Relaxed structures from a DFT study of these cases:
- the reaction O-H* + MoO2Cl2 → O-MoO2Cl* + HCl at a full inhibitor layer of acetic acid (bound by AcOH + OH* → C2H3O2* + H2O; 3.9 per nm²), less one molecule per cell, on amorphous Ta2O5 with 4.7 OH per nm²
- the reaction [C2H3O2]* + MoO2Cl2 → Cl* + [C2H3O2]MoO2Cl* at a full inhibitor layer of acetic acid (bound by AcOH + OH* → C2H3O2* + H2O; 3.9 per nm²), less one molecule per cell, on amorphous Ta2O5 with 4.7 OH per nm²
- the reaction O-H* + MoO2Cl2 → O-MoOCl2(OH)* at a full inhibitor layer of acetic acid (bound by AcOH + OH* → C2H3O2* + H2O; 3.9 per nm²), less one molecule per cell, on amorphous Ta2O5 with 4.7 OH per nm²
- MoO2Cl2 adsorbed on a full inhibitor layer of acetic acid (bound by AcOH + OH* → C2H3O2* + H2O; 3.9 per nm²), less one molecule per cell, on amorphous Ta2O5 with 4.7 OH per nm²
- the reaction [C2H3O2]* + MoO2Cl2 → Cl* + [C2H3O2]MoO2Cl* at a full inhibitor layer of acetic acid (bound by AcOH + OH* → C2H3O2* + H2O; 3.9 per nm²) on amorphous Ta2O5 with 4.7 OH per nm²
- MoO2Cl2 adsorbed on a full inhibitor layer of acetic acid (bound by AcOH + OH* → C2H3O2* + H2O; 3.9 per nm²) on amorphous Ta2O5 with 4.7 OH per nm²

They can include metastable forms and reference structures, such as a clean host or a free molecule. Learned potentials proposed many of the starting structures, and made any amorphous part.

A slab (C10Cl2H22MoO73Ta24), relaxed in r2SCAN+rVV10 with the first 49 atoms held:
132
Lattice="11.1278 0 0 -0.443 11.4116 0 0 0 27.5" pbc="T T F"
H 3.724 9.519 6
H 2.882 7.387 6.176
O 2.842 9.295 6.318
O 2.924 6.495 6.567
H 0.595 9.244 6.573
H 1.854 0.684 7.546
O 0.745 9.534 7.479
H 6.773 5.905 7.679
O 9.882 7.999 7.74
O 7.698 6.181 7.752
O 4.599 10.291 7.785
O 2.536 0.328 8.125
O 4.84 5.154 8.054
Ta 2.679 9.712 8.248
Ta 3.183 6.081 8.387
O 7.596 0.341 8.471
O 9.711 10.951 8.577
H 5.228 4.593 8.747
O 1.61 5.16 8.701
O 10.525 2.332 8.774
O 10.202 5.142 8.752
Ta 9.133 6.652 8.841
O 3.209 7.957 8.753
Ta 5.841 0.005 9.033
O 1.934 2.64 8.963
Ta 10.502 9.309 9.037
O 4.866 1.625 9.154
Ta 9.224 1.087 9.33
Ta 0.371 3.85 9.551
O 7.918 2.576 9.663
O 1.227 9.525 9.707
Ta 3.028 1.444 9.814
O 8.508 8.423 9.819
O 3.427 10.754 9.916
O -0.254 7.551 10.129
O 3.652 5.793 10.381
O 8.093 5.995 10.474
O 5.946 4.169 10.618
O 5.814 10.594 10.649
Ta 7.89 4.029 10.814
O 9.86 3.814 10.904
O 9.649 0.663 11.041
O 5.704 8.032 10.97
O 10.435 9.963 11.014
O 1.763 1.004 11.234
O 3.557 2.826 11.165
O 1.224 3.877 11.188
Ta 7.494 7.897 11.373
O 2.809 8.551 11.393
Ta 4.34 4.616 11.553
Ta 0.829 8.475 11.558
Ta 4.341 9.598 11.626
Ta 0.253 0.03 12.198
O 7.677 9.479 12.393
O -0.064 2.04 12.531
O 1.159 6.859 12.538
O 8.003 3.551 12.578
O 3.678 11.122 12.591
Ta 1.963 2.71 12.709
O 1.013 9.987 12.697
O 2.913 4.634 12.929
O 5.396 5.468 12.902
Ta 10.061 3.609 12.965
O 9.969 5.484 12.956
O 10.015 8.283 13.016
O 7.661 6.875 13.056
O 4.934 8.994 13.361
O 1.632 0.891 13.678
O 3.559 2.312 13.712
O 0.785 3.938 13.794
O 9.906 11.076 13.759
Ta 1.814 5.858 14.048
Ta 8.65 9.728 13.992
Ta 3.45 0.418 14.256
Ta 6.543 5.857 14.348
Ta 9.698 6.845 14.273
O 3.088 7.155 14.362
O 9.369 3.114 14.665
O 2.964 9.966 14.913
O 7.415 10.818 14.898
O 5.22 0.708 15.073
O 0.216 6.514 15.051
Ta 4.217 8.581 15.089
O 6.391 4.1 15.152
O 8.364 5.638 15.197
O 8.807 8.34 15.238
O 5.651 7.084 15.33
H 0.002 1.466 15.682
H 1.158 2.791 15.716
O 2.444 4.972 15.725
Ta 8.014 3.51 15.929
Ta 6.548 0.018 16.151
O 2.747 0.792 16.185
O 5.337 9.7 16.225
O 7.572 1.786 16.308
C 0.695 2.018 16.322
H 4.018 3.142 16.388
C 1.701 1.06 16.849
O 3.291 7.887 16.876
C 2.655 4.706 16.98
H 0.135 2.5 17.124
C 3.746 3.724 17.265
O 9.559 4.02 17.292
Cl 9.795 10.572 17.337
H 4.624 4.295 17.583
O 5.426 0.896 17.84
O 7.492 4.299 17.85
H 3.042 10.421 17.766
O 2.015 5.229 17.893
C 2.776 8.326 17.934
O 1.514 0.503 17.965
H 3.463 3.081 18.098
O 6.755 11.104 18.145
C 8.722 4.368 18.195
H 1.845 6.673 18.171
C 3.149 9.635 18.513
O 1.923 7.619 18.583
C 6.287 0.438 18.651
H 4.209 9.577 18.772
Mo 10.826 0.632 19.084
O 9.354 1.476 19.093
H 9.868 5.642 19.404
H 2.552 9.863 19.391
C 9.165 4.816 19.526
Cl 0.929 2.423 19.962
H 9.721 3.998 19.99
C 6.288 0.761 20.096
H 8.32 5.113 20.14
H 7.086 1.49 20.259
H 5.333 1.177 20.402
O 10.376 10.987 20.387
H 6.103 11.288 20.677

A slab (C10Cl2H22MoO73Ta24), relaxed in r2SCAN+rVV10 with the first 49 atoms held:
132
Lattice="11.1278 0 0 -0.443 11.4116 0 0 0 27.5" pbc="T T F"
H 3.724 9.519 6
H 2.882 7.387 6.176
O 2.842 9.295 6.318
O 2.924 6.495 6.567
H 0.595 9.244 6.573
H 1.854 0.684 7.546
O 0.745 9.534 7.479
H 6.773 5.905 7.679
O 9.882 7.999 7.74
O 7.698 6.181 7.752
O 4.599 10.291 7.785
O 2.536 0.328 8.125
O 4.84 5.154 8.054
Ta 2.679 9.712 8.248
Ta 3.183 6.081 8.387
O 7.596 0.341 8.471
O 9.711 10.951 8.577
H 5.228 4.593 8.747
O 1.61 5.16 8.701
O 10.525 2.332 8.774
O 10.202 5.142 8.752
Ta 9.133 6.652 8.841
O 3.209 7.957 8.753
Ta 5.841 0.005 9.033
O 1.934 2.64 8.963
Ta 10.502 9.309 9.037
O 4.866 1.625 9.154
Ta 9.224 1.087 9.33
Ta 0.371 3.85 9.551
O 7.918 2.576 9.663
O 1.227 9.525 9.707
Ta 3.028 1.444 9.814
O 8.508 8.423 9.819
O 3.427 10.754 9.916
O -0.254 7.551 10.129
O 3.652 5.793 10.381
O 8.093 5.995 10.474
O 5.946 4.169 10.618
O 5.814 10.594 10.649
Ta 7.89 4.029 10.814
O 9.86 3.814 10.904
O 9.649 0.663 11.041
O 5.704 8.032 10.97
O 10.435 9.963 11.014
O 1.763 1.004 11.234
O 3.557 2.826 11.165
O 1.224 3.877 11.188
Ta 7.494 7.897 11.373
O 2.809 8.551 11.393
Ta 4.337 4.614 11.554
Ta 0.829 8.454 11.57
Ta 4.328 9.617 11.633
Ta 0.271 0.021 12.187
O 7.672 9.491 12.375
O -0.062 2.033 12.535
O 7.999 3.554 12.577
O 1.172 6.867 12.574
O 3.687 11.118 12.637
Ta 1.962 2.719 12.715
O 1.023 9.981 12.691
O 2.905 4.647 12.932
O 5.392 5.464 12.908
O 9.974 5.474 12.949
Ta 10.056 3.596 12.965
O 10.019 8.286 12.997
O 7.668 6.875 13.052
O 4.934 8.975 13.36
O 1.659 0.892 13.66
O 3.588 2.332 13.703
O 0.778 3.918 13.809
O 9.95 11.056 13.768
Ta 8.671 9.726 13.952
Ta 1.817 5.833 14.107
Ta 3.463 0.478 14.309
Ta 6.546 5.858 14.343
Ta 9.699 6.841 14.255
O 3.04 7.196 14.466
O 9.332 3.073 14.651
O 7.48 10.896 14.846
O 3.006 10.011 14.978
O 0.197 6.484 15.055
Ta 4.211 8.598 15.077
O 5.251 0.749 15.158
O 6.41 4.114 15.178
O 8.383 5.639 15.177
O 8.793 8.352 15.21
O 5.666 7.084 15.325
H 0.277 1.444 15.444
O 2.435 4.938 15.721
Ta 8.044 3.542 15.948
Ta 6.647 0.044 16.13
O 2.686 0.93 16.136
O 5.452 9.685 16.193
O 7.538 1.849 16.427
C 0.375 1.343 16.522
H 4.161 3.232 16.481
C 1.653 0.655 16.859
H 10.641 0.827 16.944
H 0.412 2.35 16.952
C 2.526 4.527 16.983
O 3.554 7.889 17.014
O 9.685 4.026 17.197
C 3.841 3.877 17.299
H 4.599 4.662 17.398
Cl 0.158 8.743 17.377
H 5.537 8.852 17.574
O 7.637 10.798 17.739
O 7.686 4.602 17.772
O 1.634 4.697 17.783
O 1.326 11.291 17.825
C 8.946 4.684 18.005
C 4.071 7.842 18.149
O 6.121 0.231 18.152
H 3.776 3.324 18.233
O 5.237 8.363 18.402
H 9.663 6.527 18.647
C 6.792 11.162 18.605
H 2.65 6.478 18.934
C 9.519 5.525 19.069
Mo 0.11 10.127 19.24
C 3.377 7.205 19.288
H 10.498 5.147 19.352
Cl 11.001 0.853 19.847
H 2.842 7.996 19.824
H 8.837 5.608 19.912
O 9.906 9.35 19.931
H 4.097 6.762 19.973
C 7.028 11.071 20.062
O 1.409 9.705 20.221
H 7.839 10.379 20.272
H 7.755 0.652 20.422
H 6.105 10.785 20.565

A slab (C10Cl2H22MoO73Ta24), relaxed in r2SCAN+rVV10 with the first 49 atoms held:
132
Lattice="11.1278 0 0 -0.443 11.4116 0 0 0 27.5" pbc="T T F"
H 3.724 9.519 6
H 2.882 7.387 6.176
O 2.842 9.295 6.318
O 2.924 6.495 6.567
H 0.595 9.244 6.573
H 1.854 0.684 7.546
O 0.745 9.534 7.479
H 6.773 5.905 7.679
O 9.882 7.999 7.74
O 7.698 6.181 7.752
O 4.599 10.291 7.785
O 2.536 0.328 8.125
O 4.84 5.154 8.054
Ta 2.679 9.712 8.248
Ta 3.183 6.081 8.387
O 7.596 0.341 8.471
O 9.711 10.951 8.577
H 5.228 4.593 8.747
O 1.61 5.16 8.701
O 10.525 2.332 8.774
O 10.202 5.142 8.752
Ta 9.133 6.652 8.841
O 3.209 7.957 8.753
Ta 5.841 0.005 9.033
O 1.934 2.64 8.963
Ta 10.502 9.309 9.037
O 4.866 1.625 9.154
Ta 9.224 1.087 9.33
Ta 0.371 3.85 9.551
O 7.918 2.576 9.663
O 1.227 9.525 9.707
Ta 3.028 1.444 9.814
O 8.508 8.423 9.819
O 3.427 10.754 9.916
O -0.254 7.551 10.129
O 3.652 5.793 10.381
O 8.093 5.995 10.474
O 5.946 4.169 10.618
O 5.814 10.594 10.649
Ta 7.89 4.029 10.814
O 9.86 3.814 10.904
O 9.649 0.663 11.041
O 5.704 8.032 10.97
O 10.435 9.963 11.014
O 1.763 1.004 11.234
O 3.557 2.826 11.165
O 1.224 3.877 11.188
Ta 7.494 7.897 11.373
O 2.809 8.551 11.393
Ta 4.34 4.615 11.553
Ta 0.83 8.469 11.559
Ta 4.334 9.609 11.64
Ta 0.265 0.028 12.188
O 7.666 9.49 12.381
O -0.063 2.034 12.533
O 8.001 3.558 12.578
O 1.17 6.863 12.555
O 3.685 11.12 12.629
Ta 1.964 2.713 12.716
O 1.022 9.985 12.69
O 2.909 4.641 12.929
O 5.395 5.47 12.905
O 9.983 5.48 12.949
Ta 10.063 3.602 12.963
O 10.021 8.286 12.997
O 7.671 6.878 13.051
O 4.917 8.974 13.371
O 1.649 0.889 13.668
O 3.575 2.323 13.708
O 0.784 3.922 13.808
O 9.939 11.057 13.763
Ta 8.666 9.721 13.96
Ta 1.816 5.851 14.067
Ta 3.454 0.452 14.3
Ta 6.546 5.864 14.343
Ta 9.707 6.843 14.258
O 3.07 7.157 14.428
O 9.349 3.09 14.649
O 7.483 10.869 14.88
O 2.989 9.99 14.959
O 5.23 0.753 15.144
O 0.212 6.506 15.057
Ta 4.22 8.59 15.113
O 6.406 4.122 15.172
O 8.383 5.645 15.177
O 8.8 8.345 15.214
O 5.664 7.088 15.331
H -0.007 0.949 15.536
O 2.435 4.91 15.715
H 0.681 2.513 15.921
Ta 8.041 3.544 15.938
Ta 6.61 0.025 16.13
O 2.702 0.873 16.165
O 5.399 9.708 16.199
C 0.415 1.546 16.349
O 7.545 1.849 16.37
H 4.106 3.173 16.364
C 1.625 0.851 16.866
O 3.375 7.87 16.939
C 2.653 4.649 16.969
H 10.805 1.676 17.134
C 3.798 3.725 17.249
O 9.691 4.042 17.201
Cl -0.156 9.2 17.476
H 4.639 4.343 17.583
O 7.675 4.543 17.789
O 1.98 5.142 17.874
O 7.463 10.937 17.853
O 1.623 0.263 17.968
C 8.931 4.644 18.03
O 5.957 0.448 18.099
H 3.545 3.053 18.068
C 3.128 8.196 18.124
H 3.266 10.302 18.148
H 2.192 6.552 18.409
C 6.59 11.406 18.643
C 3.622 9.45 18.73
H 4.709 9.444 18.653
H 9.649 6.459 18.752
O 2.447 7.415 18.888
C 9.474 5.449 19.139
Mo -0.218 10.621 19.322
H 10.433 5.047 19.458
Cl 10.703 1.396 19.788
H 3.297 9.541 19.76
H 8.761 5.516 19.958
O 9.538 9.905 19.994
C 7.22 0.039 20.11
H 7.988 0.785 20.331
O 1.017 10.206 20.378
H 7.176 10.498 20.456
H 6.292 0.3 20.609

A slab (C10H22O71Ta24), relaxed in r2SCAN+rVV10 with the first 49 atoms held:
127
Lattice="11.1278 0 0 -0.443 11.4116 0 0 0 27.5" pbc="T T F"
H 3.724 9.519 6
H 2.882 7.387 6.176
O 2.842 9.295 6.318
O 2.924 6.495 6.567
H 0.595 9.244 6.573
H 1.854 0.684 7.546
O 0.745 9.534 7.479
H 6.773 5.905 7.679
O 9.882 7.999 7.74
O 7.698 6.181 7.752
O 4.599 10.291 7.785
O 2.536 0.328 8.125
O 4.84 5.154 8.054
Ta 2.679 9.712 8.248
Ta 3.183 6.081 8.387
O 7.596 0.341 8.471
O 9.711 10.951 8.577
H 5.228 4.593 8.747
O 1.61 5.16 8.701
O 10.525 2.332 8.774
O 10.202 5.142 8.752
Ta 9.133 6.652 8.841
O 3.209 7.957 8.753
Ta 5.841 0.005 9.033
O 1.934 2.64 8.963
Ta 10.502 9.309 9.037
O 4.866 1.625 9.154
Ta 9.224 1.087 9.33
Ta 0.371 3.85 9.551
O 7.918 2.576 9.663
O 1.227 9.525 9.707
Ta 3.028 1.444 9.814
O 8.508 8.423 9.819
O 3.427 10.754 9.916
O -0.254 7.551 10.129
O 3.652 5.793 10.381
O 8.093 5.995 10.474
O 5.946 4.169 10.618
O 5.814 10.594 10.649
Ta 7.89 4.029 10.814
O 9.86 3.814 10.904
O 9.649 0.663 11.041
O 5.704 8.032 10.97
O 10.435 9.963 11.014
O 1.763 1.004 11.234
O 3.557 2.826 11.165
O 1.224 3.877 11.188
Ta 7.494 7.897 11.373
O 2.809 8.551 11.393
Ta 4.325 4.61 11.557
Ta 0.798 8.428 11.577
Ta 4.329 9.58 11.588
Ta 0.258 0.004 12.2
O -0.068 2.028 12.537
O 1.314 6.83 12.548
O 7.764 9.418 12.456
O 7.99 3.536 12.578
O 3.691 11.09 12.596
Ta 1.926 2.731 12.726
O 1.014 9.986 12.699
O 10.234 8.086 12.788
O 5.385 5.493 12.899
Ta 10.026 3.577 12.976
O 2.909 4.641 12.959
O 9.956 5.428 12.973
O 7.684 6.833 13.023
O 4.924 8.905 13.318
O 1.625 0.898 13.724
O 3.538 2.335 13.692
O 9.822 11.051 13.73
O 0.755 3.93 13.82
Ta 1.79 5.843 14.113
Ta 9.667 6.946 14.13
Ta 8.327 10.075 14.136
Ta 3.469 0.453 14.215
Ta 6.558 5.837 14.329
O 6.986 11.357 14.269
O 3.054 7.143 14.623
O 9.308 3.022 14.685
O 5.222 0.905 14.915
O 0.154 6.576 14.983
O 8.684 8.427 15.027
Ta 4.244 8.617 15.046
O 3.018 9.997 14.956
O 6.377 4.076 15.093
O 8.36 5.604 15.169
O 5.684 7.031 15.402
O 2.299 4.892 15.794
Ta 8.006 3.558 15.911
O 5.62 9.723 15.925
Ta 6.519 0.163 15.999
O 3.001 0.798 16.277
O 8.241 10.773 16.265
H 4.149 3.342 16.351
O 7.414 1.903 16.497
C 2.83 4.939 16.994
H 5.693 7.084 17.056
O 3.703 8.259 17.125
C 3.964 3.972 17.218
C 3.679 0.651 17.331
O 4.921 0.389 17.405
O 9.475 4.015 17.377
H 4.867 4.538 17.454
C 8.025 10.443 17.498
O 7.446 4.697 17.713
H 8.948 8.586 17.708
O 2.446 5.695 17.87
O 5.431 7.158 18.021
H 10.008 9.941 18.043
O 6.976 10.877 18.013
H 3.739 3.37 18.099
C 8.657 4.689 18.092
C 4.288 7.781 18.106
C 8.996 9.565 18.194
H 2.076 1.406 18.529
C 2.937 0.749 18.631
H 2.132 11.157 18.87
H 10.038 5.97 19.035
C 9.129 5.425 19.29
H 8.759 9.479 19.251
H 3.598 1.073 19.431
H 2.665 7.974 19.429
C 3.749 7.947 19.478
H 8.353 6.089 19.662
H 4.122 8.899 19.867
H 9.396 4.7 20.061
H 4.087 7.141 20.124

A slab (C10Cl2H22MoO73Ta24), relaxed in r2SCAN+rVV10 with the first 49 atoms held:
132
Lattice="11.1278 0 0 -0.443 11.4116 0 0 0 27.5" pbc="T T F"
H 3.724 9.519 6
H 2.882 7.387 6.176
O 2.842 9.295 6.318
O 2.924 6.495 6.567
H 0.595 9.244 6.573
H 1.854 0.684 7.546
O 0.745 9.534 7.479
H 6.773 5.905 7.679
O 9.882 7.999 7.74
O 7.698 6.181 7.752
O 4.599 10.291 7.785
O 2.536 0.328 8.125
O 4.84 5.154 8.054
Ta 2.679 9.712 8.248
Ta 3.183 6.081 8.387
O 7.596 0.341 8.471
O 9.711 10.951 8.577
H 5.228 4.593 8.747
O 1.61 5.16 8.701
O 10.525 2.332 8.774
O 10.202 5.142 8.752
Ta 9.133 6.652 8.841
O 3.209 7.957 8.753
Ta 5.841 0.005 9.033
O 1.934 2.64 8.963
Ta 10.502 9.309 9.037
O 4.866 1.625 9.154
Ta 9.224 1.087 9.33
Ta 0.371 3.85 9.551
O 7.918 2.576 9.663
O 1.227 9.525 9.707
Ta 3.028 1.444 9.814
O 8.508 8.423 9.819
O 3.427 10.754 9.916
O -0.254 7.551 10.129
O 3.652 5.793 10.381
O 8.093 5.995 10.474
O 5.946 4.169 10.618
O 5.814 10.594 10.649
Ta 7.89 4.029 10.814
O 9.86 3.814 10.904
O 9.649 0.663 11.041
O 5.704 8.032 10.97
O 10.435 9.963 11.014
O 1.763 1.004 11.234
O 3.557 2.826 11.165
O 1.224 3.877 11.188
Ta 7.494 7.897 11.373
O 2.809 8.551 11.393
Ta 0.814 8.435 11.545
Ta 4.321 4.598 11.552
Ta 4.327 9.598 11.594
Ta 0.237 0.007 12.211
O 1.246 6.756 12.409
O 7.76 9.439 12.416
O 11.025 2.039 12.53
O 7.98 3.465 12.563
O 3.648 11.075 12.593
Ta 1.892 2.716 12.717
O 10.211 8.074 12.713
O 0.971 9.964 12.732
O 2.91 4.605 12.947
O 5.394 5.432 12.933
Ta 9.971 3.553 13.031
O 7.675 6.851 13.08
O 9.785 5.399 13.163
O 4.97 8.939 13.31
O 1.541 0.879 13.72
O 3.461 2.288 13.711
O 9.722 11.147 13.695
O 0.718 3.949 13.783
Ta 1.772 5.858 14.013
Ta 9.69 7.061 14.128
Ta 8.232 10.16 14.103
Ta 3.369 0.377 14.233
Ta 6.559 5.828 14.337
O 6.77 11.287 14.257
O 3.066 7.145 14.365
O 9.301 3.052 14.777
O 0.21 6.694 14.897
O 8.67 8.544 14.949
O 2.976 9.916 14.911
O 5.069 0.859 14.968
Ta 4.233 8.553 14.998
O 6.659 4.072 15.057
O 5.568 6.935 15.354
O 8.352 5.954 15.566
O 2.27 5.01 15.74
H 4.304 3.175 15.942
Ta 6.371 0.065 16.035
O 5.533 9.613 16.001
Ta 8.075 3.408 16.149
O 8.129 10.831 16.239
O 2.848 0.642 16.273
O 7.241 1.819 16.423
C 2.455 4.008 16.57
C 3.905 3.712 16.808
H 4.468 4.641 16.886
O 3.424 7.977 16.928
O 1.54 3.408 17.103
O 9.678 4.584 17.233
O 10.056 7.533 17.17
C 3.522 0.526 17.336
O 4.763 0.254 17.414
Mo 8.663 6.627 17.441
O 7.394 7.748 17.549
C 8.023 10.744 17.528
O 9.448 2.499 17.698
H 4.054 3.116 17.707
H 9.868 9.749 17.837
H 5.602 7.549 17.861
C 9.997 3.582 18
Cl 6.935 4.593 18.017
C 3.681 7.348 17.958
O 6.897 11.007 18.004
H 1.652 6.808 18.251
O 4.884 7.166 18.423
C 9.213 10.449 18.352
H 2.161 1.612 18.514
H 9.745 11.398 18.475
C 2.775 0.715 18.617
H 1.657 11.276 18.743
C 2.598 6.743 18.781
H 2.851 5.706 19.004
H 0.337 4.623 19.133
C 10.85 3.732 19.196
H 0.335 2.842 19.307
H 8.917 10.071 19.328
H 3.452 0.776 19.464
Cl 9.037 6.394 19.738
H 2.535 7.271 19.735
H 10.183 3.817 20.058

A slab (C8Cl2H20MoO72Ta24), relaxed in r2SCAN+rVV10 with the first 49 atoms held:
127
Lattice="11.1278 0 0 -0.443 11.4116 0 0 0 27.5" pbc="T T F"
H 3.724 9.519 6
H 2.882 7.387 6.176
O 2.842 9.295 6.318
O 2.924 6.495 6.567
H 0.595 9.244 6.573
H 1.854 0.684 7.546
O 0.745 9.534 7.479
H 6.773 5.905 7.679
O 9.882 7.999 7.74
O 7.698 6.181 7.752
O 4.599 10.291 7.785
O 2.536 0.328 8.125
O 4.84 5.154 8.054
Ta 2.679 9.712 8.248
Ta 3.183 6.081 8.387
O 7.596 0.341 8.471
O 9.711 10.951 8.577
H 5.228 4.593 8.747
O 1.61 5.16 8.701
O 10.525 2.332 8.774
O 10.202 5.142 8.752
Ta 9.133 6.652 8.841
O 3.209 7.957 8.753
Ta 5.841 0.005 9.033
O 1.934 2.64 8.963
Ta 10.502 9.309 9.037
O 4.866 1.625 9.154
Ta 9.224 1.087 9.33
Ta 0.371 3.85 9.551
O 7.918 2.576 9.663
O 1.227 9.525 9.707
Ta 3.028 1.444 9.814
O 8.508 8.423 9.819
O 3.427 10.754 9.916
O -0.254 7.551 10.129
O 3.652 5.793 10.381
O 8.093 5.995 10.474
O 5.946 4.169 10.618
O 5.814 10.594 10.649
Ta 7.89 4.029 10.814
O 9.86 3.814 10.904
O 9.649 0.663 11.041
O 5.704 8.032 10.97
O 10.435 9.963 11.014
O 1.763 1.004 11.234
O 3.557 2.826 11.165
O 1.224 3.877 11.188
Ta 7.494 7.897 11.373
O 2.809 8.551 11.393
Ta 4.334 4.618 11.556
Ta 0.795 8.45 11.559
Ta 4.344 9.564 11.593
Ta 0.243 0.016 12.209
O -0.072 2.038 12.528
O 1.312 6.772 12.479
O 7.757 9.393 12.465
O 7.993 3.503 12.571
O 3.715 11.092 12.598
Ta 1.934 2.703 12.715
O 1.006 9.985 12.701
O 10.281 8.06 12.785
O 5.376 5.554 12.86
Ta 10.012 3.572 12.992
O 2.932 4.603 12.983
O 9.953 5.418 12.984
O 7.709 6.825 13.012
O 4.892 8.916 13.352
O 1.596 0.882 13.692
O 3.529 2.287 13.727
O 9.771 11.105 13.706
O 0.767 3.916 13.813
Ta 1.749 5.841 14.025
Ta 9.662 6.954 14.132
Ta 3.461 0.391 14.218
Ta 8.296 10.113 14.171
Ta 6.537 5.887 14.315
O 6.801 11.247 14.26
O 3.007 7.112 14.584
O 9.305 3.097 14.728
O 6.357 4.093 15.006
O 0.164 6.549 14.974
O 8.702 8.441 14.991
O 2.962 9.958 14.976
Ta 4.199 8.565 15.067
O 5.075 0.761 15.179
O 8.324 5.649 15.179
O 5.653 7.088 15.345
O 2.321 4.821 15.826
Ta 7.948 3.623 15.914
Ta 6.598 0.12 16.097
O 8.156 10.787 16.123
O 2.625 0.783 16.165
H 4.366 2.919 16.247
O 5.451 9.697 16.16
O 7.358 1.947 16.439
C 2.474 3.785 16.51
O 1.469 3.024 16.775
H 8.604 10.454 16.907
C 3.836 3.475 17.028
O 3.549 7.934 17.072
H 4.388 4.397 17.196
Cl 0.253 10.256 17.264
Mo 1.421 1.049 17.393
O 9.111 4.342 17.509
H 5.551 8.962 17.478
O 6.979 4.713 17.637
O 5.199 0.588 17.799
Cl 10.344 1.622 17.818
H 3.816 2.847 17.916
C 8.129 4.904 18.118
C 4.153 7.899 18.156
O 6.698 11.137 18.188
O 5.312 8.449 18.345
C 6.035 0.168 18.644
O 2.224 1.117 18.858
H 8.818 6.702 18.936
H 3.121 6.266 19.011
C 8.38 5.767 19.297
C 3.537 7.22 19.329
H 2.704 7.836 19.675
H 7.454 5.985 19.821
H 9.11 5.296 19.954
C 5.756 0.161 20.106
H 4.253 7.09 20.135
H 4.788 0.611 20.313
H 5.332 10.539 20.456
H 6.552 0.693 20.629

A slab (C8Cl2H20MoO72Ta24), relaxed in r2SCAN+rVV10 with the first 49 atoms held:
127
Lattice="11.1278 0 0 -0.443 11.4116 0 0 0 27.5" pbc="T T F"
H 3.724 9.519 6
H 2.882 7.387 6.176
O 2.842 9.295 6.318
O 2.924 6.495 6.567
H 0.595 9.244 6.573
H 1.854 0.684 7.546
O 0.745 9.534 7.479
H 6.773 5.905 7.679
O 9.882 7.999 7.74
O 7.698 6.181 7.752
O 4.599 10.291 7.785
O 2.536 0.328 8.125
O 4.84 5.154 8.054
Ta 2.679 9.712 8.248
Ta 3.183 6.081 8.387
O 7.596 0.341 8.471
O 9.711 10.951 8.577
H 5.228 4.593 8.747
O 1.61 5.16 8.701
O 10.525 2.332 8.774
O 10.202 5.142 8.752
Ta 9.133 6.652 8.841
O 3.209 7.957 8.753
Ta 5.841 0.005 9.033
O 1.934 2.64 8.963
Ta 10.502 9.309 9.037
O 4.866 1.625 9.154
Ta 9.224 1.087 9.33
Ta 0.371 3.85 9.551
O 7.918 2.576 9.663
O 1.227 9.525 9.707
Ta 3.028 1.444 9.814
O 8.508 8.423 9.819
O 3.427 10.754 9.916
O -0.254 7.551 10.129
O 3.652 5.793 10.381
O 8.093 5.995 10.474
O 5.946 4.169 10.618
O 5.814 10.594 10.649
Ta 7.89 4.029 10.814
O 9.86 3.814 10.904
O 9.649 0.663 11.041
O 5.704 8.032 10.97
O 10.435 9.963 11.014
O 1.763 1.004 11.234
O 3.557 2.826 11.165
O 1.224 3.877 11.188
Ta 7.494 7.897 11.373
O 2.809 8.551 11.393
Ta 4.333 4.616 11.558
Ta 0.793 8.441 11.561
Ta 4.341 9.565 11.592
Ta 0.238 0.01 12.214
O -0.066 2.032 12.518
O 1.306 6.77 12.471
O 7.73 9.394 12.475
O 7.998 3.52 12.574
O 3.695 11.085 12.605
Ta 1.939 2.7 12.715
O 1 9.98 12.708
O 10.266 8.061 12.764
O 5.39 5.526 12.872
Ta 10.029 3.574 12.976
O 2.935 4.6 12.987
O 9.971 5.419 12.985
O 7.717 6.818 13.007
O 4.907 8.938 13.354
O 1.583 0.873 13.701
O 3.532 2.263 13.706
O 9.755 11.094 13.712
O 0.772 3.911 13.813
Ta 1.751 5.843 14.034
Ta 9.667 6.961 14.125
Ta 3.425 0.368 14.219
Ta 8.267 10.122 14.173
Ta 6.567 5.87 14.312
O 6.819 11.32 14.279
O 3.022 7.134 14.526
O 9.328 3.047 14.7
O 6.399 4.08 15.018
O 0.172 6.593 14.964
O 8.699 8.442 14.981
O 2.954 9.948 14.998
Ta 4.204 8.56 15.059
O 5.035 0.755 15.193
O 8.36 5.629 15.182
O 5.675 7.08 15.325
O 2.252 4.933 15.829
Ta 7.997 3.585 15.896
H 4.438 3.155 15.979
Ta 6.556 0.127 16.104
O 2.546 0.874 16.17
O 5.437 9.702 16.16
O 8.09 10.684 16.162
O 7.403 1.916 16.445
C 2.594 3.955 16.559
C 4.05 3.761 16.804
H 4.566 4.718 16.773
H 8.365 10.135 16.902
O 3.618 7.822 17.047
O 1.74 3.175 17.051
Cl 10.716 1.043 17.522
O 9.31 4.108 17.458
H 5.581 8.911 17.476
Mo 1.821 1.1 17.718
H 4.246 3.235 17.736
O 7.226 4.661 17.699
O 5.146 0.64 17.784
C 8.407 4.702 18.15
C 4.294 7.678 18.079
O 6.604 11.122 18.212
O 5.407 8.311 18.291
O 1.671 11.023 18.442
C 5.935 0.155 18.646
H 2.858 6.39 18.969
H 4.551 5.867 19.104
H 9.349 6.306 19.11
C 3.876 6.727 19.143
C 8.775 5.42 19.393
Cl 2.596 2.205 19.627
H 7.89 5.724 19.945
H 9.428 4.793 20
C 5.582 0.1 20.089
H 3.98 7.184 20.126
H 4.103 11.189 20.196
H 5.644 1.11 20.501
H 5.819 10.855 20.625
